Relaxed structures: AgAl with Pb on 1 of 10 Al sites

The cell and atoms relaxed within their starting symmetry. The learned potential PET-MAD chose the sites of any additives.

The crystal (Ag10Al9Pb), relaxed in r2SCAN:
20
Lattice="5.14 -0.0056 0.0086 2.5613 7.5268 0.0048 1.7249 3.0111 8.9534" pbc="T T T"
Al 3.362 2.991 1.143
Al 5.939 4.526 1.146
Al 0.813 1.645 1.197
Al 3.38 5.87 1.201
Al 6.166 7.532 1.167
Ag 2.567 1.49 3.273
Ag 5.062 3.04 3.298
Ag 2.509 4.48 3.321
Ag 5.168 6.066 3.255
Ag 7.774 7.493 3.288
Ag 1.581 2.999 5.611
Ag 4.331 4.642 5.577
Ag 6.891 8.91 5.578
Ag 6.909 5.995 5.672
Ag 4.34 7.55 5.673
Pb 3.453 3.009 7.841
Al 6.015 4.645 7.856
Al 3.429 6.11 7.853
Al 5.998 7.434 7.859
Al 8.575 8.897 7.861
